Relaxed structures: Rh2Si on ZnSe(110)

The contact is strained to fit the semiconductor's face, in one or more orientations, and the learned potential PET-MAD chose the terminations. DFT then relaxed each cell, with the semiconductor's middle held.

A periodic cell with two interfaces (Rh32Se26Si16Zn26), relaxed in r2SCAN:
100
Lattice="4.0073 5.6671 0 -4.0073 5.6671 0 -0.01 2.8254 39.8992" pbc="T T T"
Zn -2.004 2.834 0
Zn 2.004 2.834 0
Se 0 4.25 0
Se 0 9.917 0
Zn 0 5.667 2.004
Se -2.004 7.084 2.004
Se 2.004 7.084 2.004
Zn 0 11.334 2.004
Se 0 4.25 4.007
Zn -2.004 8.501 4.007
Zn 2.004 8.501 4.007
Se 0 9.918 4.007
Zn 0 5.667 6.011
Se -2.004 7.084 6.011
Se 2.004 7.084 6.011
Zn 0 11.334 6.011
Se 0 4.235 7.977
Zn -2.004 8.496 8.044
Zn 2.003 8.496 8.044
Se -0.001 9.902 7.977
Zn 0 5.746 9.878
Zn 0 11.412 9.879
Se -2.003 7.113 10.074
Se 2.004 7.113 10.074
Se 0 4.248 11.889
Se -0.002 9.91 11.886
Zn -2.007 7.483 12.576
Zn 2.001 7.488 12.576
Rh -2.007 4.716 13.33
Rh 2.004 4.718 13.333
Rh -0.002 2.752 13.926
Si -0.004 6.088 13.898
Rh -0.003 8.418 13.926
Si -0.004 11.757 13.898
Rh -2.008 6.809 15.147
Rh 2 6.811 15.148
Si -2.008 9.126 15.414
Si 2 9.128 15.414
Rh -0.004 4.895 15.876
Rh -0.006 10.562 15.876
Rh -0.004 2.196 16.795
Rh -0.005 7.863 16.795
Si -2.008 6.393 17.45
Si 1.999 6.393 17.45
Rh -2.009 9.688 17.677
Rh 1.998 9.688 17.677
Rh -0.005 5.754 18.655
Rh -0.005 11.422 18.655
Si -0.006 3.368 18.917
Si -0.005 9.036 18.917
Rh -2.009 7.579 19.501
Rh 1.998 7.579 19.501
Rh -2.009 4.744 20.397
Rh 1.998 4.744 20.397
Si -0.006 6.201 20.981
Si -0.006 11.868 20.981
Rh -0.006 2.92 21.242
Rh -0.006 8.587 21.242
Rh -2.01 6.853 22.219
Rh 1.998 6.853 22.22
Si -2.01 9.226 22.449
Si 1.998 9.225 22.449
Rh -0.007 5.027 23.102
Rh -0.006 10.694 23.102
Rh -0.006 2.057 24.023
Rh -0.007 7.724 24.023
Si -2.01 6.288 24.481
Si 1.998 6.289 24.482
Rh -2.01 9.641 24.752
Rh 1.997 9.64 24.752
Si -0.007 3.252 26
Rh -0.007 5.582 25.971
Si -0.007 8.92 26
Rh -0.006 11.249 25.971
Rh -2.01 7.546 26.565
Rh 1.997 7.544 26.567
Zn -2.01 10.319 27.323
Zn 1.997 10.317 27.323
Se -0.007 7.078 28.009
Se -0.005 12.745 28.009
Se -2.011 9.943 29.823
Se 1.996 9.943 29.824
Zn -0.007 2.908 30.02
Zn -0.008 8.574 30.021
Zn -2.013 5.656 31.856
Zn 1.995 5.655 31.856
Se -0.008 7.061 31.921
Se -0.009 12.729 31.92
Zn -0.01 2.825 33.888
Zn -0.01 8.492 33.888
Se -2.014 9.909 33.888
Se 1.994 9.909 33.888
Zn -2.014 5.659 35.892
Zn 1.994 5.659 35.892
Se -0.01 7.076 35.892
Se -0.01 12.743 35.892
Zn -0.01 2.825 37.896
Zn -0.01 8.492 37.896
Se -2.014 9.909 37.896
Se 1.994 9.909 37.896

A periodic cell with two interfaces (Rh32Se26Si16Zn24), relaxed in r2SCAN:
98
Lattice="0 5.6671 0 -8.0145 0 0 2.0396 2.2532 39.6949" pbc="T T T"
Zn -6.011 2.834 0
Zn -2.004 2.834 0
Se -4.007 4.25 0
Se 0 4.25 0
Se -6.011 1.417 2.004
Se -2.004 1.417 2.004
Zn -4.007 5.667 2.004
Zn 0 5.667 2.004
Zn -6.011 2.834 4.007
Zn -2.004 2.834 4.007
Se -4.007 4.25 4.007
Se 0 4.25 4.007
Se -6.011 1.417 6.011
Se -2.004 1.417 6.011
Zn -4.007 5.667 6.011
Zn 0 5.667 6.011
Se -0.027 4.169 7.912
Zn -5.988 2.831 8.038
Se -3.996 4.252 8.004
Zn -2.04 2.746 8.116
Zn -0.094 5.74 9.725
Se -6.078 1.361 10.025
Zn -3.99 5.769 9.97
Se -1.996 1.436 10.225
Se -0.041 3.998 11.546
Se -4.256 3.881 11.567
Rh -6.278 2.561 12.227
Rh -1.162 2.33 12.907
Rh -5.077 5.713 12.989
Rh -3.499 3.558 13.791
Rh 0.462 4.491 13.786
Si -3.259 1.19 13.89
Si 0.711 1.153 13.853
Si -1.518 3.84 14.912
Si -5.541 4.171 14.908
Rh -5.343 1.814 15.007
Rh -1.322 6.195 14.988
Rh 0.259 2.676 15.945
Rh -3.762 5.327 15.96
Rh -2.904 2.448 16.316
Rh -6.931 5.58 16.311
Rh -5.357 3.478 17.243
Rh -1.335 4.539 17.237
Si -5.102 1.117 17.349
Si -1.093 1.226 17.342
Si -3.348 3.92 18.371
Si 0.663 4.095 18.375
Rh 0.91 1.717 18.5
Rh -3.098 6.295 18.495
Rh -1.52 2.716 19.367
Rh -5.523 5.293 19.4
Rh -4.734 2.446 19.815
Rh -0.709 5.543 19.819
Rh 0.868 3.481 20.728
Rh -3.144 4.501 20.723
Si -2.904 1.222 20.823
Si -6.902 6.76 20.846
Rh -0.91 1.726 21.935
Si -5.147 3.957 21.881
Si -1.121 4.065 21.902
Rh -4.894 6.308 21.994
Rh 0.666 5.29 22.942
Rh -3.32 2.751 22.953
Rh -2.447 5.506 23.218
Rh -6.51 2.521 23.293
Rh -4.885 4.724 24.235
Si -0.723 6.772 24.219
Si -4.748 1.382 24.32
Rh -0.932 3.439 24.381
Si -3.087 3.715 25.236
Si 1.123 4.009 25.251
Rh 1.157 6.354 25.491
Rh -2.685 7.101 25.456
Rh -5.109 2.864 26.223
Zn 0.087 5.15 27.547
Zn -4.016 4.826 27.582
Se -2.038 6.334 27.755
Se -5.772 6.612 27.788
Zn -1.989 2.224 29.643
Se 0.019 3.689 29.567
Zn -6.012 2.318 29.81
Se -3.97 3.64 29.755
Zn 0.02 5.053 31.644
Zn -3.943 5.112 31.696
Se -5.991 6.472 31.713
Se -1.943 6.513 31.682
Zn -5.975 2.253 33.684
Zn -1.968 2.253 33.684
Se -3.971 3.67 33.684
Se 0.036 3.67 33.684
Zn -3.971 5.087 35.688
Zn 0.036 5.087 35.688
Se -5.975 6.503 35.688
Se -1.968 6.503 35.688
Zn -5.975 2.253 37.691
Zn -1.968 2.253 37.691
Se -3.971 3.67 37.691
Se 0.036 3.67 37.691

A periodic cell with two interfaces (Rh48Se39Si26Zn39), relaxed in r2SCAN:
152
Lattice="4.0073 5.6671 0 -8.0145 5.6671 0 0.0257 -2.8302 40.6771" pbc="T T T"
Zn -2.004 2.834 0
Zn 2.004 2.834 0
Se -4.007 4.25 0
Se 0 4.25 0
Zn -2.004 8.501 0
Se -4.007 9.918 0
Zn 0 0 2.004
Se -2.004 1.417 2.004
Zn -4.007 5.667 2.004
Zn 0 5.667 2.004
Se -6.011 7.084 2.004
Se -2.004 7.084 2.004
Zn -2.004 2.834 4.007
Zn 2.004 2.834 4.007
Se -4.007 4.25 4.007
Se 0 4.25 4.007
Zn -2.004 8.501 4.007
Se -4.007 9.918 4.007
Zn 0 0 6.011
Se -2.004 1.417 6.011
Zn -4.007 5.667 6.011
Zn 0 5.667 6.011
Se -6.011 7.084 6.011
Se -2.004 7.084 6.011
Se -3.989 4.188 7.924
Zn 2.049 2.864 8.003
Se 0.014 4.213 7.995
Zn -2.01 8.521 7.99
Se -3.977 9.959 8.039
Zn -1.98 2.784 8.091
Zn -4.114 5.749 9.766
Se -1.989 6.962 9.883
Zn 0.052 0.096 10.017
Zn 0.099 5.628 9.964
Se -5.995 7.214 10.05
Se -1.991 1.429 10.196
Se -4.294 4.181 11.612
Se 0.051 4.309 12.132
Se -4.093 10.097 12.094
Zn -2.109 7.547 12.2
Zn -5.282 8 12.372
Zn -1.719 1.561 12.757
Si -3.101 5.111 13.309
Rh -6.128 4.057 13.517
Rh 0.499 2.371 13.745
Rh -0.915 5.946 13.801
Si -5.768 6.409 14.237
Rh -0.555 -0.293 14.331
Si -4.239 2.566 14.282
Si 1.232 4.6 14.345
Rh -3.475 7.163 14.301
Rh -2.032 3.421 14.503
Rh -4.346 4.724 15.445
Rh -2.838 1.006 15.508
Rh 2.515 2.902 15.534
Si -3.283 9.366 15.68
Si -0.61 1.747 15.791
Si -2.118 5.512 15.878
Rh 0.045 4.171 16.317
Rh -1.379 7.844 16.257
Rh -6.623 6.067 16.367
Rh -2.607 3.272 17.239
Rh 2.794 5.147 17.163
Rh -3.913 6.9 17.181
Si 2.052 2.729 17.809
Si -4.653 4.603 17.841
Si 0.732 6.505 17.813
Rh -6.88 3.801 18.01
Rh -0.197 1.95 18.083
Rh -1.493 5.716 18.115
Rh -4.586 2.504 19.058
Rh 0.812 4.404 19.053
Rh -5.922 6.296 19.06
Si -0.142 -0.176 19.3
Si -1.445 3.618 19.322
Si -2.822 7.389 19.29
Rh -2.192 1.238 19.906
Rh 3.192 3.113 19.878
Rh -3.532 5.014 19.889
Rh 0.477 2.181 20.79
Rh -6.197 4.072 20.772
Rh -0.813 5.947 20.8
Si -4.147 2.658 21.376
Si 1.188 4.556 21.387
Si -5.449 6.452 21.355
Rh -0.577 -0.329 21.618
Rh -1.912 3.463 21.618
Rh -3.192 7.239 21.625
Rh 2.52 2.884 22.564
Rh -4.201 4.785 22.596
Rh -2.869 0.968 22.668
Si -0.643 1.77 22.838
Si -7.278 3.673 22.866
Si -1.951 5.564 22.869
Rh 1.403 0.44 23.438
Rh -5.216 2.314 23.514
Rh 0.101 4.067 23.496
Rh -2.608 3.236 24.311
Rh -1.369 -0.653 24.42
Rh -3.953 7.006 24.363
Si 1.899 2.681 24.802
Si -4.608 4.583 24.889
Si -3.272 0.869 25
Rh -1.481 5.738 25.143
Rh -0.329 1.894 25.233
Rh -6.836 3.842 25.17
Rh -6.03 6.257 26.174
Rh -4.552 2.545 26.348
Si -2.763 7.437 26.332
Si -0.222 -0.265 26.396
Si -1.75 3.579 26.442
Rh 0.543 4.331 26.378
Rh 3.103 3.113 26.878
Rh -3.495 5.21 26.933
Rh -2.109 1.225 27.161
Si 0.917 2.279 27.371
Zn -5.709 4.402 27.927
Zn -1.263 5.168 28.308
Zn 1.912 4.716 28.48
Se -3.939 7.148 28.548
Se -4.08 1.598 28.586
Se -0.272 1.349 29.068
Se -5.978 4.268 30.486
Se -1.968 4.383 30.631
Zn -3.935 2.933 30.662
Zn -3.888 8.467 30.716
Se 2.038 4.131 30.797
Zn -0.087 2.918 30.913
Se -3.954 1.462 32.638
Zn -5.965 5.622 32.588
Zn -1.987 0.024 32.688
Zn -1.936 5.702 32.676
Se -3.97 7.051 32.683
Se 0.041 1.358 32.754
Zn -3.982 2.837 34.666
Zn 0.026 2.837 34.666
Se -5.985 4.254 34.666
Se -1.978 4.254 34.666
Se 2.029 4.254 34.666
Zn -3.982 8.504 34.666
Zn -1.978 0.003 36.67
Se -3.982 1.42 36.67
Se 0.026 1.42 36.67
Zn -5.985 5.671 36.67
Zn -1.978 5.671 36.67
Se -3.982 7.087 36.67
Zn -3.982 2.837 38.674
Zn 0.026 2.837 38.674
Se -5.985 4.254 38.674
Se -1.978 4.254 38.674
Se 2.029 4.254 38.674
Zn -3.982 8.504 38.674
